Relaxed surfaces of SrNaP (P4/nmm)

Miller indices refer to the conventional cell with roughly a = 4.4 Å, c = 7.8 Å. A slab's termination, or an adsorbate's site, needn't be the most stable one. Unless it was free, the lattice is the bulk crystal's, which may come from another functional.

A (001) slab (4 Na, 4 P and 4 Sr atoms), relaxed in r2SCAN:
12
Lattice="4.4533 0 0 0 4.4533 0 0 0 28.5493" pbc="T T F"
Sr 1.113 1.113 7.718
P 3.34 3.34 8.423
Na 3.34 1.113 10.406
Na 1.113 3.34 10.406
P 1.113 1.113 12.365
Sr 3.34 3.34 13.101
Sr 1.113 1.113 15.448
P 3.34 3.34 16.185
Na 3.34 1.113 18.143
Na 1.113 3.34 18.143
P 1.113 1.113 20.126
Sr 3.34 3.34 20.831

A (001) slab (4 Na, 4 P and 4 Sr atoms), relaxed in r2SCAN:
12
Lattice="4.4533 0 0 0 4.4533 0 0 0 30.8925" pbc="T T F"
Na 3.34 1.113 7.926
P 1.113 1.113 9.679
Sr 3.34 3.34 10.399
Sr 1.113 1.113 12.747
P 3.34 3.34 13.487
Na 3.34 1.113 15.447
Na 1.113 3.34 15.446
P 1.113 1.113 17.405
Sr 3.34 3.34 18.146
Sr 1.113 1.113 20.493
P 3.34 3.34 21.213
Na 1.113 3.34 22.966

A (111) slab (10 Na, 10 P and 10 Sr atoms), relaxed in r2SCAN:
30
Lattice="6.2979 0 0 3.1489 8.3618 0 0 0 28.5088" pbc="T T F"
P 6.298 0.158 7.901
Sr 3.149 0.794 8.016
Na 4.564 6.081 8.27
Na 8.032 6.081 8.27
Sr 6.298 2.829 9.032
P 3.149 3.649 9.149
P 6.298 7.177 10.529
Sr 3.149 7.879 10.911
Na 4.715 4.837 11.313
Na 7.881 4.837 11.313
Sr 3.149 1.696 11.778
P 6.298 2.407 12.092
P 3.149 6.04 13.563
Sr 6.298 6.698 13.801
Na 1.583 3.618 14.254
Na 4.715 3.618 14.254
Sr 6.298 0.538 14.708
P 3.149 1.197 14.946
P 6.298 4.83 16.417
Sr 3.149 5.541 16.731
Na 1.583 2.4 17.196
Na 4.715 2.4 17.196
Sr 6.298 7.72 17.598
P 6.298 0.06 17.98
P 3.149 3.588 19.36
Sr 6.298 4.408 19.477
Na 1.734 1.156 20.239
Na 4.564 1.156 20.239
Sr 3.149 6.443 20.493
P 6.298 7.079 20.608

A (110) slab (10 Na, 10 P and 10 Sr atoms), relaxed in r2SCAN:
30
Lattice="6.2979 0 0 0 7.7462 0 0 0 31.1447" pbc="T T F"
Na 1.574 0 7.728
P 0.114 1.986 9.299
P 3.035 5.76 9.299
Sr 3.18 2.76 9.41
Sr 6.267 4.986 9.41
Na 4.723 0 10.608
Na 1.574 0 10.866
P 3.179 1.974 12.431
Sr 0.014 2.67 12.446
Sr 3.135 5.076 12.446
P 6.267 5.772 12.431
Na 1.574 0 14.005
Na 4.723 0 13.959
P 0.014 1.948 15.572
Sr 3.161 2.701 15.572
Sr 6.285 5.045 15.572
P 3.135 5.798 15.572
Na 1.574 0 17.14
Na 4.723 0 17.186
P 3.179 1.974 18.714
Sr 0.014 2.67 18.699
Sr 3.135 5.076 18.699
P 6.267 5.772 18.714
Na 1.574 0 20.279
Na 4.723 0 20.537
Sr 3.18 2.76 21.735
Sr 6.267 4.986 21.735
P 0.114 1.986 21.846
P 3.035 5.76 21.846
Na 1.574 0 23.417

A (101) slab (8 Na, 8 P and 8 Sr atoms), relaxed in r2SCAN:
24
Lattice="4.4533 0 0 0 8.9351 0 0 0 30.0805" pbc="T T F"
Sr 1.113 1.796 8.014
Na 1.113 7.039 8.09
P 3.34 0.069 9.097
P 1.113 4.382 9.379
Na 3.34 6.019 9.925
Sr 3.34 2.738 10.893
Sr 1.113 8.412 11.522
Na 1.113 5.069 12.142
P 1.113 2.183 13.124
P 3.34 6.768 13.072
Na 3.34 3.951 14.089
Sr 3.34 0.469 14.657
Sr 1.113 6.303 15.423
Na 1.113 2.821 15.992
P 1.113 0.004 17.009
P 3.34 4.59 16.956
Na 3.34 1.704 17.939
Sr 3.34 7.296 18.559
Sr 1.113 4.034 19.187
Na 1.113 0.753 20.156
P 3.34 2.39 20.702
P 1.113 6.703 20.984
Na 3.34 8.668 21.99
Sr 3.34 4.977 22.066

A (211) slab (12 Na, 12 P and 12 Sr atoms), relaxed in r2SCAN:
36
Lattice="8.9351 0 0 4.4391 8.9137 0 0 0 26.9609" pbc="T T F"
Na 3.308 4.981 7.484
P 4.756 7.275 7.875
Na 11.145 8.38 8.096
Sr 7.306 6.162 8.577
Sr 1.667 0.778 8.972
P 2.191 3.765 9.704
P 8.843 8.476 9.68
Na 8.457 2.971 10.23
Sr 4.771 2.501 10.56
Sr 4.011 6.429 10.692
Na 9.608 5.86 10.922
P 6.714 4.91 11.374
P 9.012 0.568 11.697
Na 10.662 8.661 11.938
Sr 7.183 8.14 12.35
Sr 1.767 3.005 12.795
Na 7.255 2.478 13.084
P 11.184 6.107 13.439
P 4.467 1.673 13.521
Na 8.396 5.302 13.877
Sr 4.948 4.775 14.166
Sr 12.906 8.554 14.611
Na 9.428 8.033 15.023
P 6.639 7.211 15.264
P 8.937 2.87 15.587
Na 6.043 1.92 16.039
Sr 2.704 1.351 16.269
Sr 10.88 5.279 16.401
Na 7.193 4.809 16.731
P 4.525 4.015 17.257
P 11.247 8.218 17.281
Sr 5.049 7.002 17.989
Sr 8.344 1.618 18.384
Na 8.945 8.313 18.865
P 1.959 0.505 19.086
Na 3.407 2.799 19.477
